Relaxed point defects in GeSi3H2Cl2 (Pm)

Each is one defect in a periodic cell, named by the atoms that it adds and removes. Nearby atoms may have rearranged, and its site needn't be the most stable one. Unless it was free, the lattice is the bulk crystal's, which may come from another functional.

One interstitial Si atom (Cl12Ge6H12Si19, charge +1, atomic moments summing to 0.5 μB), loosely relaxed in r2SCAN+rVV10:
49
Lattice="-6.7433 3.9007 -6.3599 -6.7655 3.9007 6.337 6.7544 7.8014 0.0115" pbc="T T T"
H -0.265 11.779 -5.921
Si -3.428 5.909 -4.944
Si -3.406 9.786 -4.442
Ge -0.065 11.706 -4.385
Si -4.417 3.898 -4.208
Si -4.517 7.767 -3.951
Si -1.19 9.732 -3.672
Si -7.871 5.843 -3.517
Si -4.515 11.636 -3.511
Si -2.97 3.923 -2.348
Cl -1.471 1.911 -1.951
Cl -1.476 5.909 -2.011
Cl -4.464 7.533 -1.884
Cl 2.203 8.105 -1.84
Cl -1.168 9.64 -1.608
Cl -7.658 5.806 -1.461
Cl -7.729 9.643 -1.47
Cl -4.554 11.393 -1.46
Cl -3.959 3.944 -0.579
H -10.193 9.973 -0.078
H -3.383 13.41 -0.025
H -6.839 11.974 0.193
H -6.387 7.764 0.253
H 0.058 11.457 0.306
H -0.394 3.867 0.406
H 3.381 6.07 0.441
H 0.008 7.702 0.5
H -3.443 9.519 0.473
H 3.457 9.476 0.74
H -3.371 6.206 0.76
Si -3.401 13.596 1.443
Ge -6.784 11.792 1.718
Ge -6.691 7.799 1.762
Ge 0.013 11.61 1.836
Ge -0.121 3.898 1.926
Ge -0.022 7.78 2.044
Si -3.429 9.72 1.95
Si -7.944 5.821 2.23
Si -3.418 5.935 2.226
Si 3.376 9.678 2.215
Si -7.968 9.781 2.162
Si -4.508 11.754 2.436
Si -4.517 3.895 2.714
Si -1.204 9.746 2.68
Si -1.159 5.845 2.829
Si -4.571 7.879 2.867
Cl -1.246 9.849 4.747
Cl -4.712 3.908 4.789
Cl -4.87 8.132 4.895

One interstitial Si atom (Cl12Ge6H12Si19, charge -1, atomic moments summing to 0.5 μB), loosely relaxed in r2SCAN+rVV10:
49
Lattice="-6.7433 3.9007 -6.3599 -6.7655 3.9007 6.337 6.7544 7.8014 0.0115" pbc="T T T"
H 0.045 11.656 -6.074
Si -3.468 9.733 -4.455
Ge -0.023 11.646 -4.534
Si -3.464 5.725 -4.292
Si -8.005 5.77 -3.835
Si -4.545 7.756 -3.762
Si -1.212 9.698 -3.827
Si -1.179 5.816 -3.714
Si -4.626 3.823 -3.474
Cl -8.048 5.751 -1.744
Cl -0.929 6.052 -1.665
Cl -4.518 7.949 -1.687
Cl 2.219 7.881 -1.732
Cl -7.963 9.674 -1.655
Cl -1.19 9.722 -1.745
Cl -4.565 11.569 -1.479
Si -5.102 3.975 -1.123
H -5.271 5.456 -1.003
Cl -3.054 3.822 -0.532
H -6.848 11.663 0.236
H -0.067 3.874 0.331
H 3.223 5.981 0.424
H -10.337 6.068 0.435
H 0.168 7.622 0.386
H -6.532 7.936 0.398
H -3.563 6.286 0.546
H 3.1 9.222 0.506
H -3.557 9.538 0.459
H -10.204 9.558 0.551
Ge 0.023 11.624 1.262
Ge -6.822 11.645 1.775
Ge -0.096 3.85 1.873
Si -10.195 5.896 1.911
Ge -0.032 7.742 1.914
Ge -6.745 7.771 1.922
Si 3.233 9.633 1.927
Si -3.409 9.69 1.935
Si -3.488 5.878 1.977
Si -7.864 5.698 2.359
Si -1.112 9.807 2.43
Si -4.631 3.859 2.462
Si -4.524 11.688 2.519
Si -1.238 5.811 2.622
Si 2.196 7.729 2.811
Si -4.515 7.802 2.833
Cl -7.699 5.544 4.442
Cl -1.062 9.793 4.533
Cl -4.597 3.832 4.56
Cl -4.545 7.88 4.905

One interstitial Si atom (Cl12Ge6H12Si19, charge -3, atomic moments summing to 0.3 μB), relaxed in r2SCAN+rVV10:
49
Lattice="-6.7433 3.9007 -6.3599 -6.7655 3.9007 6.337 6.7544 7.8014 0.0115" pbc="T T T"
H -6.434 3.805 -5.799
Si -3.488 5.778 -5.009
Si -3.296 9.788 -4.469
Ge -6.49 3.893 -4.251
Si -4.332 7.723 -3.974
Si -7.875 5.795 -3.779
Si -1.075 9.781 -3.676
Si -4.159 4.089 -3.406
Si -1.863 4.556 -2.726
Cl -4.189 7.569 -1.89
Cl -7.895 9.692 -1.873
Cl -8.047 5.799 -1.691
Cl -4.528 11.638 -1.677
Cl -1.25 9.662 -1.596
Cl 2.159 7.669 -1.538
Cl -4.914 3.727 -1.329
Cl -1.306 1.483 -1.222
Cl -1.23 5.624 -1.007
H -6.224 7.308 -0.215
H -10.834 9.923 -0.028
H 0.089 3.609 0.306
H 0.055 8.014 0.318
H -3.649 5.629 0.394
H 3.515 5.982 0.406
H 3.247 9.782 0.447
H -3.292 10.014 0.448
H -6.461 12.131 0.386
H -3.347 13.626 0.638
H -6.897 4.216 0.659
Ge -6.753 7.582 1.219
Si -7.935 9.619 1.704
Ge 0.064 3.825 1.828
Si -3.393 1.981 1.915
Si -3.455 5.831 1.853
Ge -0.005 7.876 1.852
Si -3.372 9.826 1.926
Ge -6.72 11.72 1.862
Si -10.071 5.931 2.118
Ge -6.853 4.137 2.21
Si -4.601 7.849 2.313
Si -1.155 5.823 2.375
Si 2.284 7.806 2.594
Si -4.507 3.908 2.701
Si -1.146 9.821 2.678
Si -4.467 11.751 2.722
Si -7.904 6.21 3.023
Cl -4.861 7.862 4.405
Cl -4.399 3.783 4.782
Cl -1.212 9.552 4.751

One interstitial H atom (Cl12Ge6H13Si18, charge +1), loosely relaxed in r2SCAN+rVV10:
49
Lattice="-6.7433 3.9007 -6.3599 -6.7655 3.9007 6.337 6.7544 7.8014 0.0115" pbc="T T T"
H -6.714 3.9 -5.994
Ge -6.747 3.952 -4.454
Si -3.505 5.914 -4.518
Si -3.371 9.81 -4.429
Si -1.271 6.116 -3.924
Si -4.487 3.943 -3.686
Si -7.901 5.889 -3.734
Si -4.495 7.879 -3.703
Si -1.148 9.826 -3.698
Cl -0.98 5.624 -1.967
Cl -7.906 5.839 -1.663
Cl -1.106 1.977 -1.574
Cl -4.455 3.991 -1.622
Cl -4.392 7.81 -1.638
Cl 2.208 7.844 -1.647
Cl -1.101 9.722 -1.635
Cl -4.451 11.739 -1.613
Cl -7.841 9.764 -1.483
H -6.379 7.175 0.225
H -6.712 11.913 0.248
H -10.327 9.82 0.333
H -3.413 1.987 0.422
H -6.775 3.971 0.376
H -0.046 4.065 0.428
H -10.057 5.914 0.443
H 3.383 5.907 0.441
H -0.058 7.707 0.432
H -3.399 9.728 0.421
H -3.237 5.918 0.519
H -7.386 8.838 1.541
Ge -6.491 7.401 1.745
Ge -6.718 11.863 1.785
Si -3.388 1.983 1.913
Ge -6.741 3.891 1.916
Si -10.129 5.905 1.932
Si -3.369 9.802 1.909
Ge -0.028 3.962 1.969
Si -3.313 5.867 2.01
Ge -0.004 7.804 1.973
Si -4.488 11.742 2.627
Si -4.475 3.926 2.666
Si -7.926 5.798 2.713
Si -4.38 7.847 2.711
Si 2.272 7.845 2.676
Si -1.149 9.763 2.652
Si -1.117 5.885 2.807
Cl -4.506 3.912 4.735
Cl -1.181 9.818 4.72
Cl -4.506 7.865 4.762

One interstitial H atom (Cl12Ge6H13Si18, charge -1), loosely relaxed in r2SCAN+rVV10:
49
Lattice="-6.7433 3.9007 -6.3599 -6.7655 3.9007 6.337 6.7544 7.8014 0.0115" pbc="T T T"
H -6.727 3.917 -5.758
Si -3.354 5.841 -4.478
Si -3.394 9.756 -4.49
Ge -6.742 3.912 -4.202
Si -1.114 5.831 -3.757
Si -4.5 7.787 -3.8
Si -4.384 3.881 -3.677
Si -7.97 5.918 -3.697
Si -1.181 9.687 -3.712
H -6.744 3.91 -1.779
Cl -1.048 5.848 -1.68
Cl -8.119 6.254 -1.657
Cl -4.582 7.743 -1.722
Cl -1.381 9.359 -1.672
Cl -4.433 11.659 -1.654
Cl -1.071 1.874 -1.642
Cl -4.019 3.918 -1.634
Cl 2.211 7.853 -1.646
Cl -7.859 9.805 -1.631
H -6.73 3.895 -0.992
H -0.094 3.966 0.305
H -6.72 11.685 0.285
H 3.338 5.874 0.381
H -6.659 7.761 0.369
H -0.024 7.822 0.393
H -10.094 9.721 0.369
H 3.316 9.736 0.428
H -3.354 13.623 0.421
H -3.396 5.9 0.483
H -3.372 9.715 0.479
Ge -0.019 11.681 1.477
Ge -0.042 3.921 1.844
Ge -6.737 11.691 1.825
Si -10.07 5.831 1.899
Ge -6.739 7.747 1.911
Ge -0.048 7.842 1.937
Si 3.306 9.781 1.917
Si -3.427 5.822 1.974
Si -3.338 9.743 1.971
Si -4.653 3.899 2.609
Si -7.816 5.719 2.6
Si 2.249 7.798 2.625
Si -1.088 9.876 2.649
Si -4.474 11.705 2.61
Si -1.18 5.869 2.651
Si -4.472 7.808 2.685
Cl -4.601 3.894 4.707
Cl -1.124 9.798 4.748
Cl -4.492 7.82 4.768

One interstitial Cl atom (Cl13Ge6H12Si18, charge +1), loosely relaxed in r2SCAN+rVV10:
49
Lattice="-6.7433 3.9007 -6.3599 -6.7655 3.9007 6.337 6.7544 7.8014 0.0115" pbc="T T T"
Ge 0.089 11.653 -4.561
Si -3.375 9.811 -4.401
Si -3.426 5.913 -4.275
Si -7.835 5.866 -4.065
Si -1.128 9.772 -3.763
Si -1.157 5.835 -3.696
Si -4.493 7.895 -3.633
Si -4.577 4.04 -3.421
Cl -7.71 5.795 -1.999
Cl 2.439 8.165 -1.929
Cl -7.952 9.643 -1.711
Cl -1.034 9.726 -1.699
Cl -1.019 5.944 -1.633
Cl -4.607 7.982 -1.575
Cl -4.385 11.873 -1.597
Cl -0.911 1.904 -1.399
Cl -4.635 4.078 -1.369
H 0.251 4.139 0.241
Cl -9.636 6.839 0.208
H -6.852 11.616 0.221
H -3.247 6.203 0.282
H -13.042 7.543 0.289
H 3.279 9.541 0.266
H -3.345 9.639 0.35
H -0.476 11.947 0.285
H 0.096 7.826 0.389
H 3.322 5.912 0.467
H -6.701 7.623 0.47
H -10.31 9.755 0.577
Si -3.325 5.926 1.741
Si 3.378 9.742 1.738
H -3.952 12.724 1.687
Ge 0.067 3.968 1.758
Si -3.307 9.667 1.838
Ge -6.879 11.68 1.758
Ge -0.075 11.742 1.758
Ge 0.048 7.81 1.934
Ge -6.701 7.793 2.002
Si -9.895 6.283 2.146
Si -4.49 3.954 2.251
Si -4.625 11.483 2.466
Si -1.138 5.846 2.584
Si -1.103 9.774 2.609
Si -4.419 7.781 2.677
Si 2.31 7.875 2.695
Si -7.74 5.829 2.887
Cl -4.635 4.08 4.314
Cl -4.304 7.845 4.734
Cl -1.133 9.851 4.673

One interstitial Cl atom (Cl13Ge6H12Si18, charge -1), loosely relaxed in r2SCAN+rVV10:
49
Lattice="-6.7433 3.9007 -6.3599 -6.7655 3.9007 6.337 6.7544 7.8014 0.0115" pbc="T T T"
H 0.114 11.535 -6.115
Ge 0.046 11.674 -4.584
Si -3.366 5.857 -4.352
Si -3.364 9.694 -4.418
Si -7.866 5.851 -3.942
Si -1.118 9.756 -3.758
Si -4.483 3.897 -3.711
Si -1.132 5.855 -3.651
Si -4.431 7.796 -3.503
Cl -7.887 5.763 -1.872
Cl -4.448 11.824 -1.809
Cl -1.132 9.801 -1.675
Cl -7.802 9.874 -1.738
Cl -1.097 1.814 -1.648
Cl -4.668 3.895 -1.619
Cl -1.175 5.864 -1.562
Cl 2.232 7.612 -1.361
Cl -4.558 8.018 -1.444
H -3.329 1.931 0.195
H -0.073 7.884 0.249
H -0.28 11.71 0.198
Cl -9.276 7.743 0.338
H 0.29 4.005 0.367
H -3.339 6.093 0.376
H 3.368 5.622 0.463
H -6.456 7.842 0.491
H -6.537 11.618 0.47
H -3.537 9.831 0.563
H -10.369 10.22 0.592
H -3.704 13.102 0.605
Si -3.353 1.961 1.68
Ge -0.062 11.719 1.721
Ge -0.001 7.825 1.784
Ge 0.103 3.928 1.896
Si -3.358 5.901 1.852
Ge -6.707 7.806 2.008
Si -3.412 9.776 2.048
Ge -6.67 11.681 2.01
Si -3.397 13.64 1.964
Si -4.512 3.906 2.336
Si 2.299 7.822 2.473
Si -7.907 5.84 2.603
Si -1.117 5.866 2.557
Si -1.134 9.763 2.586
Si -4.442 7.786 2.766
Si -4.434 11.722 2.905
Cl -4.671 3.855 4.397
Cl -1.058 9.755 4.664
Cl -4.32 7.698 4.834

Ge in place of one Si atom (Cl12Ge7H12Si17, charge -4), loosely relaxed in r2SCAN+rVV10:
48
Lattice="-6.7433 3.9007 -6.3599 -6.7655 3.9007 6.337 6.7544 7.8014 0.0115" pbc="T T T"
H -0.123 11.732 -6.056
H -3.964 6.61 -5.326
Ge -6.732 3.92 -4.526
Si -3.325 9.519 -4.395
Ge -6.388 7.708 -4.171
Si -4.399 3.931 -4.007
Si -7.873 5.888 -3.777
Si -1.084 9.758 -3.782
Si -1.82 6.152 -3.611
Si -3.931 7.444 -3.351
Cl -4.483 4.02 -1.86
Cl -4.515 11.723 -1.878
Cl -7.884 9.803 -1.793
Cl -8.02 5.795 -1.673
Cl -1.023 9.819 -1.678
Cl 2.295 7.744 -1.56
Cl -1.413 5.719 -1.539
Cl -4.273 8.164 -1.291
H -0.112 7.787 0.211
H -0.124 11.601 0.222
H -3.177 1.861 0.273
H -3.394 5.93 0.371
H -3.463 13.373 0.43
H 3.483 5.525 0.475
H -6.725 8.09 0.51
H -3.364 9.873 0.473
H -6.753 11.563 0.473
H 0.444 3.734 0.628
Ge -9.843 9.126 0.808
Ge -0.036 7.695 1.748
Si 3.444 9.673 1.766
Ge -0.039 11.692 1.76
Si -3.385 5.861 1.855
Si -3.391 13.566 1.911
Si -3.387 9.722 1.953
Ge -6.805 11.571 2.028
Ge -6.883 8.106 2.065
Si -4.472 3.829 2.347
Si -7.859 5.931 2.428
Si 2.292 7.668 2.38
Si -1.123 5.707 2.47
Si -1.127 9.693 2.538
Si -4.549 7.804 2.585
Si -4.494 11.66 2.671
Cl -4.535 3.764 4.452
Cl -7.829 5.776 4.547
Cl -1.03 9.681 4.63
Cl -4.367 7.758 4.682

Ge in place of one Si atom (Cl12Ge7H12Si17, charge -3, atomic moments summing to 0.4 μB), loosely relaxed in r2SCAN+rVV10:
48
Lattice="-6.7433 3.9007 -6.3599 -6.7655 3.9007 6.337 6.7544 7.8014 0.0115" pbc="T T T"
H -0.103 11.725 -6.085
H -3.991 6.567 -5.266
Ge -6.705 3.912 -4.559
Si -3.332 9.614 -4.414
Ge -6.36 7.718 -4.244
Si -4.388 3.879 -3.997
Si -7.819 5.881 -3.783
Si -1.092 9.791 -3.79
Si -1.832 6.138 -3.629
Si -3.965 7.554 -3.382
Cl -4.495 4.056 -1.874
Cl -7.824 9.802 -1.776
Cl -4.485 11.757 -1.833
Cl -7.965 5.807 -1.691
Cl -1.044 9.84 -1.69
Cl -1.434 5.728 -1.577
Cl 2.258 7.73 -1.548
Cl -4.368 8.169 -1.331
H -0.067 7.825 0.229
H -0.097 11.613 0.232
H -3.193 1.9 0.278
H -3.355 5.873 0.367
H -3.469 13.349 0.429
H 3.448 5.594 0.458
H -6.729 7.96 0.465
H -3.378 9.851 0.479
H -6.805 11.538 0.464
H 0.461 3.76 0.561
Ge -9.844 9.106 0.825
Si -3.279 1.909 1.765
Ge -0.002 7.755 1.768
Ge -0.024 11.693 1.77
Si -3.334 5.826 1.853
Si -3.413 13.503 1.913
Ge -6.885 8.048 2.017
Si -3.4 9.693 1.96
Ge -6.864 11.59 2.015
Si -4.466 3.838 2.398
Si 2.311 7.744 2.434
Si -1.054 5.74 2.497
Si -7.885 5.898 2.47
Si -4.545 7.739 2.579
Si -1.138 9.717 2.564
Si -4.548 11.605 2.692
Cl -4.53 3.764 4.491
Cl -7.862 5.759 4.578
Cl -4.381 7.711 4.675
Cl -1.043 9.698 4.65

Ge in place of one H atom (Cl12Ge7H11Si18, charge -1), loosely relaxed in r2SCAN+rVV10:
48
Lattice="-6.7433 3.9007 -6.3599 -6.7655 3.9007 6.337 6.7544 7.8014 0.0115" pbc="T T T"
Ge -6.774 3.92 -5.008
Si -3.334 5.902 -4.524
Si -3.347 9.729 -4.548
Si -4.525 3.915 -4.055
Si -7.844 5.757 -3.887
Si -1.079 9.841 -3.948
Si -1.112 5.922 -3.786
Si -4.414 7.807 -3.672
Cl -4.642 3.944 -1.958
Cl -1.118 9.852 -1.851
Cl -7.808 5.673 -1.796
Cl -4.473 11.666 -1.781
Cl -1.113 6.003 -1.708
Cl -7.737 9.657 -1.683
Cl -4.416 7.794 -1.594
Cl 2.122 7.867 -1.601
Cl -1.265 2.617 -1.497
Cl -10.745 7.752 -1.321
Ge 5.422 7.812 -0.776
H 3.19 5.665 0.348
H -6.806 7.762 0.303
H -0.137 7.838 0.3
H -10.026 10.056 0.347
H -6.547 11.604 0.28
H 0.182 3.952 0.36
H -3.611 2.31 0.485
H -3.47 5.565 0.545
H -3.219 9.819 0.524
H -3.087 13.384 0.461
H -6.675 3.925 1.067
Ge -0.002 7.743 1.831
Ge -6.751 7.859 1.839
Ge -6.69 11.735 1.808
Si -3.393 2.025 1.931
Ge 0.066 3.854 1.895
Si -10.07 5.832 1.902
Si -3.392 5.77 2.022
Si -3.321 9.754 2.013
Si 2.305 7.795 2.488
Si -1.112 5.786 2.599
Si -4.474 7.792 2.58
Ge -6.763 3.918 2.664
Si -4.458 11.718 2.669
Si -7.902 6.014 2.787
Si -1.112 9.608 2.796
Si -4.388 3.879 3.005
Cl -4.584 7.767 4.664
Cl -1.191 9.113 4.857

Ge in place of one Cl atom (Cl11Ge7H12Si18, charge +1), loosely relaxed in r2SCAN+rVV10:
48
Lattice="-6.7433 3.9007 -6.3599 -6.7655 3.9007 6.337 6.7544 7.8014 0.0115" pbc="T T T"
H 0.022 11.66 -5.807
Si -3.427 5.852 -4.816
Si -3.349 9.762 -4.378
Ge -6.69 3.89 -4.269
Si -4.469 7.746 -3.876
Si -4.312 3.908 -3.826
Si -7.869 5.849 -3.61
Si -1.138 9.743 -3.581
Cl -1.485 5.628 -1.968
Cl -1.5 2.207 -1.896
Cl -4.445 7.412 -1.81
Cl 2.291 8.073 -1.726
Cl -7.808 9.746 -1.582
Cl -4.532 11.58 -1.553
Ge -3.343 3.962 -1.513
Cl -7.86 5.882 -1.536
Cl -1.163 9.623 -1.516
H -10.262 9.808 0.041
H -6.511 7.749 0.149
H -3.495 13.559 0.128
H -6.8 11.901 0.32
H -0.196 3.879 0.37
H 0.005 7.8 0.42
H 0.093 11.607 0.388
H 3.457 5.925 0.492
H -3.369 9.693 0.454
H -3.408 5.885 0.569
H 3.371 9.731 0.582
Si -3.431 13.64 1.607
Ge -6.697 7.796 1.674
Ge -0.05 3.902 1.909
Si -3.388 9.753 1.944
Ge 0.024 11.665 1.933
Ge -6.767 11.761 1.856
Ge -0.004 7.806 1.964
Si -3.396 5.873 2.067
Si 3.38 9.725 2.08
Si -7.963 9.738 2.218
Si -7.958 5.873 2.3
Si -4.485 11.745 2.541
Si -4.489 3.898 2.741
Si -1.143 5.86 2.707
Si -4.532 7.84 2.685
Si 2.253 7.768 2.74
Si -1.169 9.753 2.692
Cl -4.765 7.952 4.739
Cl -4.61 3.91 4.806
Cl -1.191 9.802 4.76

Ge in place of one Cl atom (Cl11Ge7H12Si18, charge -1), loosely relaxed in r2SCAN+rVV10:
48
Lattice="-6.7433 3.9007 -6.3599 -6.7655 3.9007 6.337 6.7544 7.8014 0.0115" pbc="T T T"
H 0.173 11.414 -5.987
Si -3.417 5.765 -4.748
Ge 0.061 11.649 -4.463
Si -3.417 9.597 -4.196
Si -7.994 5.808 -4.084
Si -4.585 7.55 -3.777
Si -1.137 9.765 -3.565
Si -4.499 4.141 -3.429
Cl -8.068 5.909 -1.981
Cl -1.144 5.518 -1.885
Cl -7.805 9.602 -1.829
Cl -4.618 11.769 -1.657
Cl -1.032 1.897 -1.594
Ge -4.973 6.271 -1.628
Cl -0.841 9.952 -1.515
Cl 2.242 7.624 -1.43
Cl -3.311 7.737 -0.74
H -0.033 3.97 0.064
H -10.009 9.594 0.109
H -6.896 7.483 0.161
H 0.006 7.761 0.257
H 2.983 9.776 0.342
H -6.712 3.996 0.366
H -3.509 5.253 0.406
H -3.477 10.197 0.428
H -6.628 11.887 0.466
H 3.469 5.698 0.672
H -3.604 13.713 0.723
Ge -0.019 3.846 1.597
Ge -6.808 7.727 1.685
Si -3.43 5.702 1.828
Ge -0.062 7.749 1.793
Si 3.212 9.693 1.811
Si -3.446 9.833 1.867
Ge -0.055 11.705 1.916
Ge -6.762 11.712 1.998
Si -10.268 5.968 2.209
Si -4.5 7.757 2.332
Si -1.17 5.752 2.45
Si -7.963 9.691 2.386
Si -1.207 9.711 2.534
Si 2.192 7.718 2.627
Si -4.549 3.834 2.711
Si -7.961 5.855 2.666
Si -4.514 11.707 2.838
Cl -4.5 7.705 4.436
Cl -1.207 9.65 4.615
Cl -4.573 3.754 4.775

Ge in place of one Cl atom (Cl11Ge7H12Si18, charge -3), loosely relaxed in r2SCAN+rVV10:
48
Lattice="-6.7433 3.9007 -6.3599 -6.7655 3.9007 6.337 6.7544 7.8014 0.0115" pbc="T T T"
H -6.794 4.004 -6.009
Ge -6.768 3.948 -4.468
Si -3.275 5.877 -4.435
Si -3.381 9.791 -4.34
Si -4.452 3.931 -3.823
Si -4.514 7.798 -3.772
Si -7.894 5.923 -3.668
Si -1.119 9.78 -3.671
Si -1.183 5.775 -3.367
Cl -1.11 2.013 -1.687
Cl -4.4 3.966 -1.731
Cl -4.778 7.836 -1.705
Cl -7.797 5.909 -1.586
Cl 2.634 7.961 -1.645
Cl -1.006 10.135 -1.622
Cl -4.504 11.597 -1.523
H 0.217 7.016 -1.275
Ge -1.33 6.73 -1.161
H 0.299 3.123 0.317
H -10.087 5.842 0.358
H -6.695 7.943 0.409
H -9.98 9.826 0.409
H 3.424 5.913 0.529
H -3.316 9.675 0.481
H -6.772 11.631 0.533
H 0.089 11.641 0.461
H -3.367 1.982 0.591
H -4.125 5.875 0.802
Si -1.16 5.88 1.079
Ge 0.135 7.948 1.395
Ge 0.011 3.859 1.656
Si -10.111 5.845 1.846
Ge -6.701 7.857 1.954
Si -3.286 9.713 1.972
Ge 0.046 11.638 2.006
Si -3.276 5.836 2.112
Si 3.338 9.721 2.095
Ge -6.785 11.612 2.088
Si -7.857 5.85 2.559
Si -4.42 11.684 2.632
Si -4.419 7.788 2.743
Si 2.117 7.783 2.714
Si -1.032 9.592 2.675
Si -4.445 3.92 2.789
Cl -1.931 5.695 4.238
Cl -4.592 8.061 4.813
Cl -1.151 9.634 4.789
Cl -4.677 3.721 4.864

Ge in place of one Cl atom (Cl11Ge7H12Si18, charge -2, atomic moments summing to 0.4 μB), loosely relaxed in r2SCAN+rVV10:
48
Lattice="-6.7433 3.9007 -6.3599 -6.7655 3.9007 6.337 6.7544 7.8014 0.0115" pbc="T T T"
H -6.78 4.083 -6.021
Ge -6.771 3.981 -4.481
Si -3.454 9.856 -4.435
Si -3.247 5.929 -4.279
Si -4.473 3.971 -3.773
Si -1.181 9.803 -3.809
Si -7.928 5.909 -3.658
Si -4.493 7.857 -3.704
Si -1.157 5.929 -3.181
Cl -7.838 9.812 -2.044
Cl -1.191 1.932 -1.681
Cl -4.512 3.907 -1.687
Cl 2.338 7.947 -1.722
Cl -1.142 9.882 -1.723
Cl -7.865 5.897 -1.577
Cl -4.528 7.88 -1.616
Cl -4.561 11.732 -1.641
H 0.55 5.714 -0.861
Ge -1.015 5.937 -0.775
H 0.186 3.468 0.342
H -10.129 5.955 0.34
H -6.659 3.942 0.365
H -3.886 5.823 0.371
H 3.256 5.873 0.435
H -3.398 9.727 0.417
H -6.951 11.429 0.426
H -3.346 2.082 0.507
H -6.859 8.166 0.517
H -9.802 9.858 0.576
Ge 0.009 7.915 1.268
Ge -0.006 3.887 1.817
Si -10.154 5.906 1.828
Si -3.467 5.892 1.796
Ge -6.766 3.913 1.907
Si -3.348 9.776 1.908
Si -3.428 1.987 1.996
Ge -6.846 11.649 1.959
Si -1.149 5.97 2.148
Ge -6.825 7.97 2.06
Si -4.504 11.742 2.534
Si -7.918 5.901 2.568
Si -4.493 7.836 2.636
Si 2.064 7.879 2.596
Si -1.075 9.661 2.558
Si -4.497 3.975 2.681
Cl -4.318 7.727 4.709
Cl -1.13 9.714 4.669
Cl -4.501 3.994 4.766

Si in place of one H atom (Cl12Ge6H11Si19, charge +3), loosely relaxed in r2SCAN+rVV10:
48
Lattice="-6.7433 3.9007 -6.3599 -6.7655 3.9007 6.337 6.7544 7.8014 0.0115" pbc="T T T"
Ge 0.003 11.678 -4.595
Si -3.363 5.892 -4.477
Si -3.42 9.732 -4.442
Si -7.898 5.893 -3.878
Si -4.437 3.92 -3.836
Si -1.17 9.693 -3.832
Si -1.171 5.845 -3.675
Si -4.48 7.788 -3.661
Cl -4.589 3.906 -1.778
Cl -7.844 5.771 -1.818
Cl -1.044 9.866 -1.783
Cl -1.171 5.79 -1.616
Cl -4.487 7.797 -1.606
Cl -7.94 9.68 -1.595
Cl -4.466 11.746 -1.568
Cl 2.291 7.812 -1.546
H -6.78 3.916 0.159
H 0.075 4.049 0.316
H -6.636 11.559 0.341
H -3.415 5.804 0.442
H 3.221 5.88 0.431
H -6.734 7.696 0.375
H 0 7.807 0.424
H 3.185 9.746 0.41
H -10.095 9.854 0.371
H -3.266 13.495 0.443
H -3.381 9.765 0.475
Ge -0.018 11.69 1.708
Ge 0.036 3.937 1.851
Si -3.36 5.881 1.935
Ge -6.729 7.844 1.915
Si 3.344 9.685 1.897
Ge -6.743 11.646 1.877
Si -3.418 13.599 1.929
Ge 0.03 7.728 1.97
Si -3.444 9.755 1.97
Si -4.505 3.892 2.411
Si -7.893 5.839 2.437
Si -1.152 9.736 2.427
Si -1.156 5.804 2.705
Si -4.484 7.783 2.703
Si 2.282 7.769 2.733
Si -4.518 11.693 2.731
Cl -4.789 3.86 4.777
Cl -7.703 5.616 4.794
Cl -4.47 7.762 4.767
Cl -1.006 10.003 4.8
Si -0.001 11.687 5.677

Si in place of one H atom (Cl12Ge6H11Si19, charge -1), loosely relaxed in r2SCAN+rVV10:
48
Lattice="-6.7433 3.9007 -6.3599 -6.7655 3.9007 6.337 6.7544 7.8014 0.0115" pbc="T T T"
Ge -0.04 11.715 -5.076
Si -3.36 9.726 -4.578
Si -3.34 5.907 -4.542
Si -4.542 3.917 -4.101
Si -7.853 5.762 -3.958
Si -1.085 9.833 -4.002
Si -1.124 5.92 -3.782
Si -4.42 7.811 -3.682
Cl -4.684 3.965 -2.004
Cl -7.806 5.656 -1.869
Cl -1.112 9.874 -1.907
Cl -4.458 11.656 -1.792
Cl -1.147 5.985 -1.704
Cl -7.747 9.672 -1.674
Cl -4.408 7.815 -1.606
Cl 2.067 7.864 -1.582
Cl -1.227 2.581 -1.436
Cl -10.699 7.72 -1.319
H 3.165 5.672 0.319
H -6.833 7.721 0.327
H -0.17 7.862 0.318
H -10.021 10.077 0.332
H -6.522 11.537 0.28
H 0.205 4.031 0.353
H -3.659 2.31 0.462
H -3.474 5.559 0.549
H -3.035 13.362 0.502
H -3.181 9.827 0.565
H -6.685 3.937 1.127
Ge -0.01 7.751 1.845
Ge -6.685 11.719 1.802
Si -3.41 2.033 1.904
Ge 0.063 3.871 1.881
Si -10.068 5.833 1.932
Ge -6.761 7.853 1.86
Si -3.395 5.766 2.026
Si -3.316 9.755 2.052
Si 2.303 7.795 2.479
Si -1.117 5.792 2.609
Si -4.478 7.789 2.586
Ge -6.767 3.923 2.734
Si -4.466 11.719 2.697
Si -7.908 6.021 2.834
Si -1.109 9.606 2.837
Si -4.385 3.874 3.014
Cl -4.572 7.756 4.671
Cl -1.121 9.143 4.91
Si -1.254 11.7 5.493
